Relaxed structures from a DFT study of these cases:
- an O vacancy with added 2 H near the interface of amorphous HfO2 on amorphous In3GaZn2O8
- an O vacancy near the interface of amorphous HfO2 on amorphous In3GaZn2O8

They can include metastable forms and reference structures, such as a clean host or a free molecule. Learned potentials proposed many of the starting structures, and made any amorphous part.

A periodic cell (Ga10H2Hf40In30O159Zn20, charge +2), relaxed in r2SCAN:
261
Lattice="11 0 0 0 11 0 0 0 26.6804" pbc="T T T"
O 4.336 5.717 0.345
In 1.721 9.245 0.287
O 5.063 10.993 0.538
O 3.465 8.238 0.75
Ga 0.837 4.069 0.758
O 10.52 5.387 0.937
In 9.624 1.818 0.95
Zn 5.04 1.867 1.071
O 0.395 7.779 1.153
O 6.98 5.281 1.444
Zn 6.902 7.38 1.437
O 7.432 9.619 1.486
O 8.851 7.317 1.605
In 9.625 9.364 1.814
O 0.557 2.605 1.919
In 1.864 0.946 2.026
O 1.927 5.006 2.05
In 4.855 9.479 1.972
O 0.711 10.192 1.95
In 3.653 6.474 2.127
Zn 7.218 0.4 2.229
In 8.866 5.252 2.337
O 3.546 2.169 2.408
Ga 0.725 6.438 2.419
O 9.238 0.388 2.479
O 6.369 2.236 2.539
Zn 5.898 4.092 2.459
O 9.113 3.187 2.767
O 5.384 7.583 2.788
O 3.145 10.407 2.969
O 2.117 7.299 3.326
Zn 3.006 3.77 3.36
O 4.581 4.99 3.503
O 5.818 10.67 3.541
O 10.516 5.87 3.693
In 1.58 9.219 3.738
Zn 4.322 0.884 3.764
Zn 7.732 2.388 3.948
O 10.285 9.066 3.932
In 10.964 3.429 3.952
O 0.709 1.311 4.221
O 7.891 5.616 4.242
In 9.988 0.133 4.492
In 5.778 6.544 4.664
In 9.258 7.352 4.706
O 8.037 0.655 4.941
O 1.839 3.82 4.916
O 7.292 8.042 4.972
In 6.667 9.915 5.318
O 3.575 1.43 5.412
O 9.784 3.67 5.648
O 7.055 3.06 5.662
Ga 8.069 4.632 5.842
O 3.873 6.864 5.759
O 1.901 9.176 5.804
In 1.597 1.446 6.145
In 2.611 5.245 6.254
O 4.76 9.721 6.344
O 6.292 5.433 6.355
O 10.75 0.128 6.49
O 9.907 7.971 6.602
Ga 3.422 8.435 6.578
Ga 4.274 0.452 6.805
Zn 5.474 3.546 6.832
In 7.645 1.399 6.92
Zn 0.319 9.245 6.896
O 7.497 10.331 7.215
O 5.594 1.55 7.426
O 8.791 5.38 7.437
O 3.792 4.146 7.516
O 0.965 5.608 7.458
In 10.532 4.025 7.635
O 2.748 0.449 7.809
O 0.858 2.361 7.919
Ga 9.074 7.129 7.957
O 9.065 2.314 8.072
Zn 6.438 6.004 8.141
O 3.012 8.11 8.403
In 10.393 0.654 8.512
O 6.362 4.027 8.812
O 7.482 7.571 8.796
O 0.603 9.82 8.795
Zn 1.365 6.674 8.98
In 7.058 9.703 9.116
Zn 5.426 1.276 9.416
Zn 2.133 2.055 9.356
O 10.22 7.111 9.447
In 2.736 10.004 9.377
In 4.348 4.396 9.557
O 4.953 10.35 9.623
O 7.296 1.08 9.728
In 8.012 3.257 9.738
O 5.298 6.35 9.735
O 10.013 4.207 9.764
O 9.119 9.957 9.766
O 4.008 2.402 9.915
O 2.658 5.598 10.143
Ga 10.681 8.909 10.16
O 10.442 1.203 10.497
In 3.691 7.373 10.519
O 1.321 7.879 10.622
O 2.305 0.503 10.715
Ga 9.773 5.807 10.73
In 6.857 7.033 11.051
O 1.636 2.984 11.174
O 8.018 5.351 11.216
O 6.648 9.084 11.184
In 8.579 0.526 11.267
H 8.964 7.659 11.479
In 10.608 3.025 11.62
O 3.471 9.115 11.552
Ga 5.108 10.083 11.613
Zn 0.778 0.366 11.829
O 8.495 2.698 11.754
In 3.553 1.907 11.962
In 2.049 4.831 12.037
O 10.852 9.616 11.985
O 4.036 4.047 12.08
O 10.861 5.264 12.121
O 5.41 0.864 12.247
O 5.212 6.79 12.466
In 1.416 8.279 12.696
Zn 8.063 4.218 12.931
In 9.06 8.729 13.006
O 10.793 1.438 13.146
O 8.155 10.692 13.088
Ga 4.956 5.122 13.22
O 2.239 6.447 13.389
O 2.526 0.947 13.568
O 5.161 9.813 13.637
O 6.389 4.144 13.777
O 10.656 7.557 13.809
O 1.182 3.905 13.891
O 7.646 7.625 14.002
Zn 5.782 7.984 13.975
Hf 6.291 0.405 14.249
Hf 0.034 5.664 14.35
O 9.305 4.528 14.368
Zn 3.368 10.343 14.388
H 0.555 10.107 14.528
Zn 9.62 0.746 14.59
O 2.212 8.765 14.62
Hf 1.154 2.111 14.652
O 4.282 5.293 14.96
O 5.177 1.935 15.075
Hf 3.075 6.95 15.333
O 0.247 10.608 15.294
O 7.974 0.427 15.444
Zn 8.259 6.744 15.56
O 10.419 2.294 15.676
O 4.831 7.953 15.673
Hf 5.8 3.916 15.76
O 1.476 5.84 15.897
O 5.675 10.709 16.116
O 2.409 2.397 16.205
O 9.989 5.973 16.201
O 2.954 10.77 16.293
O 7.489 2.835 16.353
Hf 9.283 3.858 16.397
O 6.905 5.482 16.362
Hf 4.283 1.212 16.837
Hf 1.372 9.612 16.848
O 7.622 7.961 17.037
Hf 5.773 8.919 17.193
O 4.614 3.397 17.316
O 2.423 7.863 17.253
Hf 7.786 0.966 17.363
O 10.751 8.263 17.436
O 0.111 4.098 17.57
Hf 0.58 6.377 17.679
O 9.477 10.711 17.688
Hf 2.005 3.317 17.917
O 8.637 4.678 18.16
O 5.913 1.279 18.28
O 9.214 2.105 18.273
Hf 7.074 6.02 18.338
O 5.286 7.388 18.434
Hf 8.994 8.833 18.366
O 4.461 9.9 18.519
O 7.19 10.054 18.496
O 1.263 10.632 18.536
O 3.331 1.869 18.671
O 2.149 5.179 18.721
O 0.867 2.129 19.12
Hf 10.449 0.578 19.284
O 5.973 4.795 19.305
Hf 5.219 2.995 19.441
Hf 10.028 3.694 19.442
O 10.662 5.869 19.512
O 8.325 7.199 19.496
Hf 3.642 8.156 19.465
O 1.514 7.732 19.774
O 9.986 9.496 20.025
Hf 5.877 10.705 20.035
Hf 2.481 0.687 20.128
O 6.812 2.409 20.486
O 4.497 1.034 20.73
O 9.791 1.964 20.728
O 8.667 4.518 20.703
Hf 1.522 5.783 20.661
O 3.633 6.538 20.668
O 2.705 9.732 20.784
O 5.054 9.023 20.912
O 0.61 0.199 21.038
O 0.463 3.996 21.044
O 4.292 3.682 21.146
Hf 9.277 6.351 21.159
Hf 0.691 9.078 21.219
O 7.305 10.629 21.383
O 2.282 1.939 21.738
O 0.094 6.98 21.884
Hf 7.487 3.452 21.985
Hf 0.292 2.154 22.113
O 8.013 7.611 22.104
Hf 4.4 5.48 22.244
O 6.414 5.178 22.396
O 2.252 5.629 22.55
Hf 3.888 9.135 22.636
Hf 4.143 2.144 22.669
Hf 8.195 9.523 22.684
O 1.952 8.558 22.848
O 10.211 9.39 22.817
O 4.189 0.033 23.135
O 8.866 5.363 23.081
O 6.189 2.341 23.251
O 8.897 2.604 23.282
O 4.795 7.361 23.285
O 4.028 4.037 23.636
O 0.592 0.67 23.746
O 0.438 3.252 23.834
Hf 7.26 6.57 23.815
Hf 1.347 6.853 23.847
O 7.27 8.633 24.284
O 8.608 10.912 24.274
O 3.211 1.832 24.582
Hf 9.719 4.198 24.555
Hf 7.513 1.695 24.695
Hf 10.504 10.236 24.711
O 6.127 0.177 24.942
O 10.929 5.897 24.924
O 3.741 9.19 24.877
O 5.752 5.781 25.01
O 2.801 6.287 25.067
Hf 4.122 0.113 25.286
Hf 1.172 1.882 25.29
O 0.583 8.489 25.264
O 8.044 3.494 25.506
O 8.406 6.241 25.507
Hf 3.858 4.292 25.609
Hf 4.481 7.364 25.609
Hf 7.281 9.87 26.089
O 10.842 0.55 26.226
O 10.597 3.116 26.208
O 9.287 9.131 26.231
O 5.304 3.126 26.346
O 2.17 3.5 26.305
Zn 6.761 4.676 26.314
Hf 10.032 7.102 26.366
O 2.381 0.3 26.534
O 6.03 8.277 26.58
O 7.913 0.948 26.671

A periodic cell (Ga10H2Hf40In30O159Zn20, charge +2), relaxed in r2SCAN:
261
Lattice="11 0 0 0 11 0 0 0 26.6804" pbc="T T T"
O 4.333 5.715 0.34
In 1.718 9.243 0.279
O 5.057 10.994 0.533
O 3.463 8.237 0.743
Ga 0.838 4.066 0.75
In 9.625 1.817 0.944
O 10.519 5.383 0.93
Zn 5.035 1.867 1.065
O 0.394 7.777 1.144
O 6.979 5.281 1.439
Zn 6.901 7.38 1.431
O 7.43 9.617 1.479
O 8.85 7.316 1.599
In 9.624 9.362 1.808
O 0.554 2.603 1.911
O 0.71 10.19 1.943
In 1.861 0.945 2.021
O 1.925 5.004 2.044
In 4.853 9.48 1.965
In 3.651 6.473 2.121
Zn 7.216 0.402 2.217
In 8.864 5.253 2.334
O 3.542 2.17 2.403
Ga 0.723 6.437 2.412
O 9.235 0.387 2.472
O 6.366 2.237 2.535
Zn 5.896 4.093 2.455
O 9.11 3.187 2.763
O 5.381 7.583 2.781
O 3.143 10.407 2.963
O 2.114 7.298 3.319
Zn 3.005 3.771 3.357
O 4.579 4.992 3.5
O 5.817 10.672 3.533
O 10.513 5.872 3.687
In 1.578 9.218 3.733
Zn 4.321 0.885 3.756
Zn 7.727 2.392 3.947
In 10.961 3.431 3.945
O 10.283 9.068 3.926
O 0.706 1.313 4.211
O 7.889 5.621 4.239
In 9.984 0.135 4.485
In 5.775 6.55 4.659
In 9.254 7.356 4.703
O 8.036 0.663 4.94
O 1.837 3.82 4.914
O 7.289 8.049 4.963
In 6.663 9.921 5.311
O 3.573 1.426 5.405
O 9.787 3.681 5.643
O 7.054 3.069 5.663
Ga 8.069 4.639 5.841
O 3.87 6.869 5.757
O 1.897 9.176 5.798
In 1.598 1.453 6.133
In 2.605 5.254 6.249
O 4.757 9.72 6.348
O 6.291 5.445 6.355
O 10.755 0.129 6.478
O 9.9 7.977 6.6
Ga 3.414 8.437 6.583
Ga 4.271 0.453 6.803
Zn 5.473 3.558 6.835
In 7.642 1.407 6.924
Zn 0.319 9.244 6.893
O 7.491 10.337 7.206
O 5.586 1.56 7.416
O 8.794 5.385 7.435
O 3.786 4.158 7.514
O 0.971 5.624 7.465
In 10.539 4.04 7.627
O 2.746 0.452 7.809
O 0.862 2.371 7.905
Ga 9.079 7.13 7.958
O 9.069 2.328 8.065
Zn 6.409 6.027 8.139
O 2.993 8.108 8.406
In 10.405 0.665 8.492
O 6.347 4.053 8.811
O 7.481 7.572 8.795
O 0.603 9.822 8.791
Zn 1.388 6.706 8.984
In 7.047 9.702 9.1
Zn 2.144 2.055 9.337
Zn 5.415 1.292 9.405
O 10.235 7.124 9.444
In 2.737 9.996 9.381
In 4.329 4.419 9.555
O 4.958 10.361 9.614
O 7.289 1.107 9.696
In 8.007 3.286 9.723
O 5.272 6.382 9.739
O 9.111 9.96 9.741
O 10.012 4.229 9.756
O 4.007 2.421 9.913
O 2.643 5.613 10.168
Ga 10.683 8.92 10.16
O 10.453 1.203 10.476
In 3.672 7.371 10.611
O 2.305 0.512 10.701
Ga 9.777 5.828 10.734
O 1.325 7.908 10.667
In 6.853 7.045 11.037
In 8.578 0.534 11.212
O 1.643 2.999 11.16
O 8.014 5.361 11.199
O 6.651 9.098 11.183
H 8.964 7.658 11.478
In 10.616 3.035 11.576
O 3.479 9.152 11.574
Ga 5.113 10.105 11.603
O 8.501 2.706 11.738
Zn 0.79 0.36 11.829
In 3.533 1.919 11.958
O 10.816 9.635 11.978
O 4.024 4.057 12.088
In 2.037 4.835 12.065
O 10.854 5.263 12.126
O 5.396 0.881 12.242
O 5.202 6.798 12.462
In 1.358 8.32 12.765
Zn 8.065 4.229 12.91
In 9.052 8.754 13.003
O 8.146 10.733 13.046
O 10.8 1.466 13.105
Ga 4.96 5.124 13.216
O 2.236 6.474 13.397
O 2.486 0.944 13.55
O 5.16 9.835 13.648
O 6.39 4.14 13.762
O 10.623 7.547 13.815
O 1.165 3.892 13.91
O 7.636 7.654 13.992
Zn 5.773 8.002 13.966
Hf 6.285 0.424 14.238
Zn 3.341 10.351 14.345
Zn 9.515 0.869 14.388
O 9.262 4.593 14.369
Hf 0.028 5.659 14.36
Hf 1.114 2.08 14.683
O 2.203 8.765 14.68
O 4.295 5.298 14.959
O 5.163 1.941 15.061
Hf 3.085 6.942 15.347
O 7.999 0.445 15.4
Zn 8.269 6.747 15.528
O 0.231 10.79 15.536
O 10.337 2.345 15.617
Hf 5.801 3.916 15.749
O 4.843 7.962 15.67
O 1.478 5.842 15.903
O 5.743 10.743 16.139
O 2.396 2.383 16.206
O 9.991 5.982 16.22
H 10.544 10.958 16.227
O 6.944 5.463 16.349
O 3.026 10.762 16.271
O 7.471 2.825 16.351
Hf 9.245 3.893 16.394
Hf 4.305 1.223 16.84
Hf 1.454 9.602 16.8
O 7.633 7.96 17.018
Hf 5.788 8.926 17.185
Hf 7.776 0.955 17.334
O 4.623 3.398 17.305
O 2.481 7.825 17.28
O 10.79 8.271 17.417
O 0.098 4.078 17.563
O 9.497 10.704 17.625
Hf 0.594 6.38 17.687
Hf 1.994 3.308 17.914
O 8.624 4.658 18.181
O 5.92 1.281 18.288
O 9.2 2.071 18.28
Hf 7.076 6.024 18.329
Hf 9.018 8.818 18.336
O 5.311 7.39 18.427
O 4.475 9.894 18.512
O 7.22 10.055 18.492
O 1.291 10.619 18.511
O 3.339 1.874 18.667
O 2.15 5.164 18.721
O 0.867 2.11 19.108
Hf 10.458 0.559 19.272
O 5.971 4.803 19.296
Hf 5.225 3 19.44
Hf 10.024 3.672 19.438
Hf 3.64 8.14 19.44
O 10.662 5.853 19.508
O 8.342 7.195 19.475
O 1.505 7.712 19.76
O 9.992 9.502 19.993
Hf 5.889 10.697 20.031
Hf 2.493 0.666 20.106
O 6.811 2.421 20.491
O 4.505 1.022 20.722
O 9.805 1.939 20.723
O 8.68 4.502 20.713
Hf 1.52 5.766 20.657
O 3.632 6.534 20.658
O 2.713 9.708 20.764
O 5.066 9.019 20.905
O 0.624 0.179 21.021
O 0.471 3.978 21.032
O 4.29 3.678 21.14
Hf 9.277 6.341 21.152
Hf 0.696 9.064 21.204
O 7.313 10.634 21.381
O 2.289 1.922 21.72
O 0.091 6.97 21.877
Hf 7.484 3.455 21.993
Hf 0.305 2.137 22.102
O 8.013 7.605 22.093
Hf 4.396 5.476 22.238
O 6.41 5.178 22.39
O 2.251 5.624 22.545
Hf 3.893 9.127 22.619
Hf 4.144 2.135 22.66
Hf 8.195 9.517 22.676
O 1.951 8.551 22.833
O 10.211 9.387 22.8
O 4.192 0.023 23.126
O 8.861 5.357 23.08
O 6.186 2.337 23.252
O 8.893 2.597 23.282
O 4.793 7.356 23.278
O 4.026 4.031 23.629
O 0.599 0.66 23.736
O 0.438 3.24 23.822
Hf 7.258 6.568 23.81
Hf 1.346 6.85 23.842
O 7.269 8.627 24.275
O 8.608 10.905 24.269
Hf 9.722 4.188 24.547
O 3.211 1.823 24.571
Hf 7.512 1.69 24.692
Hf 10.505 10.23 24.699
O 6.127 0.17 24.938
O 10.927 5.892 24.915
O 3.737 9.183 24.869
O 5.749 5.777 25.004
O 2.799 6.283 25.061
Hf 4.121 0.105 25.277
Hf 1.173 1.876 25.282
O 0.583 8.484 25.254
O 8.047 3.49 25.504
O 8.401 6.243 25.504
Hf 3.861 4.289 25.601
Hf 4.479 7.362 25.603
Hf 7.283 9.865 26.082
O 10.84 0.545 26.214
O 10.6 3.112 26.199
O 9.289 9.126 26.224
O 5.306 3.124 26.339
O 2.171 3.494 26.297
Zn 6.764 4.675 26.308
Hf 10.029 7.097 26.359
O 2.379 0.296 26.525
O 6.029 8.275 26.572
O 7.912 0.944 26.667

A periodic cell (Ga10H2Hf40In30O159Zn20), relaxed in r2SCAN:
261
Lattice="11 0 0 0 11 0 0 0 26.6804" pbc="T T T"
O 4.359 5.734 0.326
In 1.727 9.248 0.275
O 5.078 0.023 0.507
O 3.479 8.26 0.721
Ga 0.847 4.087 0.753
O 10.51 5.392 0.913
In 9.647 1.824 0.961
Zn 5.104 1.894 1.071
O 0.4 7.79 1.144
O 7.005 5.294 1.436
Zn 6.906 7.38 1.43
O 7.431 9.652 1.479
O 8.853 7.336 1.581
In 9.636 9.375 1.806
In 1.922 0.957 1.949
O 0.614 2.607 1.925
In 4.893 9.511 1.944
O 0.728 10.218 1.924
O 1.945 5.082 1.972
In 3.655 6.512 2.099
Zn 7.244 0.423 2.267
In 8.891 5.259 2.34
O 3.593 2.189 2.392
Ga 0.735 6.47 2.437
O 9.256 0.391 2.491
O 6.444 2.288 2.509
Zn 5.941 4.133 2.51
O 9.169 3.192 2.744
O 5.378 7.612 2.761
O 3.166 10.432 2.909
Zn 3.027 3.805 3.293
O 2.125 7.355 3.32
O 4.593 5.04 3.488
O 5.817 10.719 3.523
O 10.498 5.925 3.68
In 1.595 9.278 3.733
Zn 4.286 0.883 3.797
O 10.297 9.051 3.9
Zn 7.791 2.437 3.955
In 0.001 3.35 3.999
O 7.868 5.612 4.224
O 0.68 1.262 4.303
In 9.962 0.074 4.538
O 1.834 4.025 4.749
In 5.725 6.599 4.676
In 9.227 7.362 4.69
O 8.026 0.68 4.931
O 7.266 8.081 4.863
In 6.674 9.94 5.309
O 3.514 1.424 5.428
O 7.011 3.093 5.639
O 9.708 3.581 5.606
Ga 8.049 4.653 5.838
O 3.805 6.956 5.755
O 1.978 9.508 5.786
In 1.564 0.988 6.227
In 2.556 5.287 6.236
O 4.786 9.789 6.271
O 6.297 5.508 6.356
O 10.662 10.892 6.536
O 9.777 7.971 6.591
Ga 3.418 8.538 6.613
Ga 4.328 0.505 6.802
Zn 5.471 3.597 6.83
In 7.624 1.428 6.903
Zn 0.414 9.005 7.006
O 7.463 10.363 7.227
O 5.605 1.617 7.446
O 8.796 5.314 7.438
O 3.819 4.25 7.479
O 0.94 5.265 7.498
H 1.315 7.624 7.465
In 10.485 3.833 7.628
O 2.855 0.439 7.871
O 0.802 2.137 7.904
Ga 9.037 7.067 7.958
O 9.04 2.262 8.092
Zn 6.362 6.017 8.17
In 10.318 0.54 8.549
O 3.42 8.328 8.469
O 6.343 4.033 8.819
O 7.456 7.551 8.808
Zn 1.231 6.606 8.868
O 0.666 9.86 8.88
In 7.054 9.699 9.133
Zn 5.451 1.344 9.448
Zn 2.064 2.052 9.377
O 10.205 7.084 9.442
In 4.29 4.407 9.542
In 2.807 10.065 9.461
O 5.027 10.443 9.698
O 7.316 1.116 9.766
In 7.993 3.268 9.772
O 9.979 4.177 9.788
O 5.256 6.32 9.789
O 9.128 9.939 9.752
O 3.974 2.418 9.904
O 2.582 5.605 10.08
Ga 10.721 8.886 10.171
In 3.603 7.4 10.435
O 10.42 1.202 10.519
Ga 9.748 5.792 10.739
O 1.329 7.853 10.66
O 2.298 0.539 10.781
O 1.614 3.017 11.145
In 6.811 7.016 11.074
O 7.987 5.343 11.219
O 6.662 9.062 11.197
In 8.581 0.542 11.309
H 8.983 7.616 11.493
O 3.503 9.122 11.565
Ga 5.142 10.093 11.64
In 10.603 3.018 11.669
O 8.482 2.707 11.8
Zn 0.75 0.353 11.855
In 3.556 1.939 11.966
In 2.015 4.86 12.019
O 10.832 9.6 11.984
O 4.007 4.084 12.072
O 10.836 5.269 12.134
O 5.427 0.89 12.277
O 5.218 6.801 12.52
In 1.397 8.301 12.757
Zn 8.055 4.234 12.948
In 9.072 8.713 13.003
O 8.103 10.646 13.074
O 10.775 1.428 13.157
Ga 4.929 5.136 13.233
O 2.21 6.439 13.427
O 2.587 0.987 13.578
O 5.183 9.833 13.67
O 6.364 4.141 13.765
O 10.659 7.543 13.842
O 1.148 3.862 13.877
O 7.659 7.643 14.026
Zn 5.797 7.996 13.993
Hf 6.338 0.416 14.236
O 9.261 4.618 14.392
Hf 0.068 5.641 14.365
Zn 3.359 10.363 14.358
Zn 9.758 0.653 14.715
Hf 1.149 2.019 14.695
O 2.247 8.757 14.666
O 4.294 5.304 14.988
O 5.204 1.945 15.085
O 8.041 0.456 15.415
Hf 3.091 6.962 15.382
O 0.463 10.917 15.384
Zn 8.307 6.738 15.546
O 10.4 2.398 15.677
O 4.859 7.967 15.693
Hf 5.814 3.924 15.751
O 1.505 5.818 15.932
O 2.439 2.401 16.212
O 10.025 5.991 16.236
O 5.796 10.756 16.16
O 3.083 10.743 16.3
O 7.489 2.841 16.366
Hf 9.27 3.897 16.4
O 6.945 5.479 16.36
Hf 1.349 9.739 16.689
Hf 4.321 1.232 16.836
O 7.636 7.965 17.034
Hf 5.796 8.94 17.196
Hf 7.784 0.961 17.335
O 4.652 3.425 17.325
O 2.466 7.834 17.292
O 10.782 8.309 17.39
O 0.111 4.114 17.601
Hf 0.624 6.437 17.686
O 9.472 10.71 17.665
Hf 1.998 3.338 17.904
O 8.627 4.675 18.194
O 5.928 1.294 18.3
O 9.214 2.093 18.283
Hf 7.078 6.034 18.332
Hf 9.022 8.834 18.337
O 5.297 7.4 18.432
O 4.48 9.911 18.528
O 7.211 10.052 18.517
O 1.276 10.682 18.483
O 3.346 1.904 18.667
O 2.173 5.182 18.746
O 0.879 2.151 19.126
Hf 10.469 0.579 19.244
O 5.976 4.828 19.328
Hf 5.227 3.018 19.43
Hf 10.033 3.692 19.435
Hf 3.599 8.161 19.379
O 10.669 5.882 19.516
O 8.338 7.207 19.486
O 1.478 7.728 19.75
O 9.999 9.502 20.006
Hf 5.893 10.713 20.035
Hf 2.49 0.687 20.084
O 6.814 2.443 20.496
O 4.506 1.05 20.718
O 9.81 1.957 20.725
O 8.692 4.522 20.723
Hf 1.52 5.786 20.656
O 3.62 6.593 20.666
O 2.711 9.721 20.738
O 5.079 9.048 20.911
O 0.63 0.198 21.013
O 4.283 3.703 21.133
O 0.469 4.005 21.05
Hf 9.288 6.361 21.142
Hf 0.697 9.086 21.197
O 7.321 10.665 21.394
O 2.293 1.939 21.714
O 0.096 6.991 21.892
Hf 7.49 3.477 21.989
Hf 0.31 2.156 22.088
O 8.027 7.627 22.096
Hf 4.402 5.501 22.214
O 6.416 5.202 22.385
O 2.261 5.641 22.546
Hf 4.148 2.158 22.643
Hf 3.904 9.141 22.593
Hf 8.204 9.54 22.676
O 1.961 8.572 22.827
O 10.22 9.408 22.805
O 4.198 0.041 23.11
O 8.869 5.375 23.084
O 6.19 2.362 23.252
O 8.897 2.618 23.285
O 4.803 7.372 23.275
O 4.037 4.06 23.62
O 0.604 0.678 23.731
O 0.439 3.257 23.822
Hf 7.27 6.588 23.804
Hf 1.355 6.873 23.834
O 7.278 8.65 24.276
O 8.621 10.928 24.266
O 3.215 1.843 24.553
Hf 9.728 4.212 24.55
Hf 7.522 1.716 24.689
Hf 10.514 10.25 24.699
O 6.144 0.188 24.919
O 10.94 5.909 24.914
O 3.759 9.206 24.856
O 5.769 5.797 24.998
O 2.81 6.309 25.059
Hf 4.138 0.128 25.256
Hf 1.18 1.9 25.27
O 0.593 8.504 25.251
O 8.056 3.515 25.505
O 8.413 6.266 25.496
Hf 3.872 4.31 25.593
Hf 4.496 7.383 25.587
Hf 7.293 9.894 26.085
O 10.857 0.566 26.213
O 10.614 3.124 26.208
O 9.298 9.151 26.224
O 5.317 3.13 26.309
O 2.183 3.508 26.292
Zn 6.761 4.687 26.314
Hf 10.036 7.109 26.363
O 2.395 0.308 26.502
O 6.042 8.297 26.573
O 7.936 0.966 26.655
